Relaxed surfaces of Sr3As4O12Cl2 (P-3)

Miller indices refer to the conventional cell with roughly a = 4.8 Å, c = 15.8 Å. A slab's termination, or an adsorbate's site, needn't be the most stable one. Unless it was free, the lattice is the bulk crystal's, which may come from another functional.

A (0001) slab (4 As, 2 Cl, 12 O and 3 Sr atoms), relaxed in r2SCAN+rVV10:
21
Lattice="4.8233 0 0 -2.4116 4.1771 0 0 0 28.8121" pbc="T T F"
Cl 2.412 1.392 7.695
Sr 0 0 8.92
O -0.9 1.573 10.649
O 1.5 2.611 10.649
O -0.599 4.17 10.649
As 2.412 1.392 11.672
As 0 2.785 11.688
O 2.98 0.003 12.718
O 0.924 1.595 12.718
O 3.331 2.579 12.718
Sr 0 0 14.406
O -0.919 1.598 16.094
O 1.487 2.582 16.094
O -0.568 4.174 16.094
As 2.412 1.392 17.124
As 0 2.785 17.14
O 3.011 0.007 18.163
O 0.912 1.566 18.163
O 3.312 2.604 18.163
Sr 0 0 19.892
Cl 0 2.785 21.117
